Relaxed structures from a DFT study of the aqueous oxidation of the Ge-Si bond of Ge(SiH3)(OH)2-SiH3 (a cluster model of SiGe) by HO2⁻; 2 further explicit waters, multistep oxidation

They can include metastable forms and fragments. Learned potentials proposed many of the starting structures.

The reactants' complex (1 Ge, 13 H, 6 O and 2 Si atoms, charge -1, singlet), relaxed in B3LYP-D4 in a continuum of water:
22
pbc="F F F"
O 0.035 1.127 -1.768
Ge 0.017 1.244 0.037
O -1.355 0.143 0.552
Si -0.684 3.485 0.547
Si 2.097 0.407 0.922
O -0.763 -1.252 -2.395
O -2.092 -1.255 -1.769
O -0.272 -2.156 1.546
O 0.516 -2.904 -0.914
H -0.231 0.182 -2.063
H -1.012 -0.677 0.991
H 0.248 4.456 -0.081
H -2.054 3.7 0.015
H -0.686 3.691 2.017
H 2.005 0.221 2.392
H 2.448 -0.879 0.271
H 3.157 1.406 0.628
H -1.939 -0.751 -0.934
H 0.023 -2.499 0.657
H -0.937 -2.788 1.857
H 1.453 -2.665 -0.977
H 0.026 -2.235 -1.531

The products' complex (1 Ge, 13 H, 6 O and 2 Si atoms, charge -1, singlet), relaxed in B3LYP-D4 in a continuum of water:
22
pbc="F F F"
O -0.304 1.154 -1.918
Ge 0.736 -0.258 -1.535
O 1.306 -0.196 0.15
Si 2.545 -0.413 -3.09
Si -0.33 0.551 3.414
O -0.343 -1.732 -1.548
O -0.612 0.24 1.858
O -1.801 -1.955 0.867
O -1.947 1.716 0.18
H -0.926 1.379 -1.173
H 0.565 -0.028 0.825
H 3.356 -1.602 -2.738
H 1.977 -0.557 -4.451
H 3.362 0.82 -2.996
H 1.115 0.828 3.692
H -1.085 1.745 3.908
H -0.714 -0.584 4.311
H -0.83 -1.821 -2.383
H -1.362 -1.964 -0.009
H -1.396 -1.159 1.306
H -1.448 1.192 0.888
H -1.864 2.644 0.443

An intermediate (1 Ge, 13 H, 6 O and 2 Si atoms, charge -1, singlet), relaxed in B3LYP-D4 in a continuum of water:
22
pbc="F F F"
O -1.267 0.401 -0.917
Ge -0.005 0.222 -2.438
O 0.893 1.913 -2.09
Si 1.729 -0.988 -1.109
Si -1.138 -2.585 1.317
O 0.455 2.761 0.321
O -0.989 2.787 0.228
O -0.936 -0.952 1.248
O 0.7 0.957 2.459
H -1.102 -0.453 0.379
H 0.561 2.58 -2.71
H 2.943 -1.196 -1.963
H 2.23 -0.319 0.13
H 1.317 -2.366 -0.696
H -2.263 -2.917 2.23
H 0.092 -3.221 1.85
H -1.437 -3.134 -0.03
H -2.171 0.339 -1.263
H 0.704 1.596 1.714
H 0.147 0.219 2.12
H 0.723 2.475 -0.618
H -1.188 1.882 -0.161

An intermediate (1 Ge, 13 H, 6 O and 2 Si atoms, charge -1, singlet), relaxed in B3LYP-D4 in a continuum of water:
22
pbc="F F F"
O 1.897 -1.956 -0.491
Ge 0.441 -1.444 0.681
O -0.796 -0.879 -0.76
Si 1.326 0.896 0.912
Si -2.743 0.685 2.575
O -3.227 0.005 1.109
O -2.601 0.789 0.048
O 2.859 -0.533 -2.518
O 0.297 0.608 -2.786
H 1.885 -2.916 -0.618
H -1.888 0.14 -0.287
H 2.542 1.186 0.088
H 0.346 1.976 0.576
H 1.743 1.183 2.323
H -3.472 -0.134 3.569
H -1.278 0.565 2.743
H -3.148 2.108 2.636
H 1.225 0.288 -2.777
H 3.475 0.1 -2.122
H 2.533 -1.086 -1.749
H -1.283 -1.655 -1.077
H -0.133 0.073 -2.075

An intermediate (1 Ge, 13 H, 6 O and 2 Si atoms, charge -1, singlet), relaxed in B3LYP-D4 in a continuum of water:
22
pbc="F F F"
O 1.472 2.055 0.517
Ge -0.046 0.899 0.129
O 0.969 -0.066 -1.12
Si -0.213 -0.019 2.346
Si -1.283 2.724 -0.821
O -1.506 -0.474 -0.426
O -1.605 -0.503 -1.882
O -0.798 -3.021 0.187
O 1.954 -2.422 -0.202
H 2.221 1.559 0.882
H 1.708 0.489 -1.412
H -1.456 -0.798 2.577
H -0.167 1.092 3.333
H 0.958 -0.903 2.595
H -1.13 3.943 0.017
H -2.732 2.421 -0.938
H -0.757 3.04 -2.177
H -0.656 -0.525 -2.13
H 0.175 -2.964 0.077
H -1.1 -2.099 -0.03
H 1.645 -1.55 -0.564
H 2.347 -2.882 -0.958

An intermediate (1 Ge, 13 H, 6 O and 2 Si atoms, charge -1, singlet), relaxed in B3LYP-D4 in a continuum of water:
22
pbc="F F F"
O -1.591 0.933 1.171
Ge -0.951 0.27 -0.519
O -0.158 1.879 -1.039
Si -3.015 0.527 -1.825
Si 0.751 -1.785 -0.159
O 1.965 -3.031 0.275
O 2.041 -4.046 -0.77
O 2.285 1.888 0.449
O 0.589 1.628 2.591
H -2.045 0.226 1.656
H -0.241 1.352 2.108
H -4.083 -0.394 -1.333
H -2.826 0.211 -3.273
H -3.581 1.909 -1.758
H 1.377 -1.349 -1.435
H -0.427 -2.682 -0.279
H 1.056 -1.113 1.134
H 0.736 1.931 -0.637
H 1.739 1.813 1.272
H 2.838 -3.781 -1.262
H 2.708 2.758 0.507
H 0.834 0.858 3.126

An intermediate (1 Ge, 13 H, 6 O and 2 Si atoms, charge -1, singlet), relaxed in B3LYP-D4 in a continuum of water:
22
pbc="F F F"
O -1.211 1.81 -2.308
Ge 0.643 1.353 -2.68
O 0.546 -0.513 -2.098
Si 1.355 2.153 -0.421
Si -0.036 -1.84 1.454
O 0.622 -2.495 2.988
O 2.074 -2.571 2.908
O -0.99 -1.205 -0.169
O -2.456 1.031 -0.117
H -0.377 -0.957 -0.952
H 0.448 -1.081 -2.878
H 2.577 1.46 0.097
H 0.345 2.073 0.681
H 1.739 3.601 -0.486
H 0.683 -0.545 1.511
H -1.389 -1.979 2.053
H 0.544 -2.873 0.563
H -1.728 1.759 -3.125
H -2.014 1.376 -0.952
H -1.577 -0.405 -0.047
H -2.153 1.622 0.589
H 2.354 -1.772 3.39

An intermediate (1 Ge, 13 H, 6 O and 2 Si atoms, charge -1, singlet), relaxed in B3LYP-D4 in a continuum of water:
22
pbc="F F F"
O 1.906 1.23 -0.721
Ge 0.992 1.553 -2.352
O 0.435 -0.477 -2.531
Si -1.135 2.266 -1.22
Si -0.595 -1.42 0.83
O 0.004 -0.994 2.541
O 0.865 -2.039 3.081
O -1.134 -1.591 -0.905
O 1.632 1.218 2.028
H -0.252 -0.924 -1.881
H 0.168 -0.699 -3.437
H -2.289 1.334 -1.405
H -1.576 3.559 -1.836
H -1.032 2.543 0.244
H 0.799 -1.685 0.384
H -1.227 -0.071 0.955
H -1.361 -2.604 1.317
H 2.839 1.048 -0.908
H 1.078 0.433 2.246
H -2.05 -1.317 -1.066
H 1.693 1.22 1.043
H 0.24 -2.583 3.592
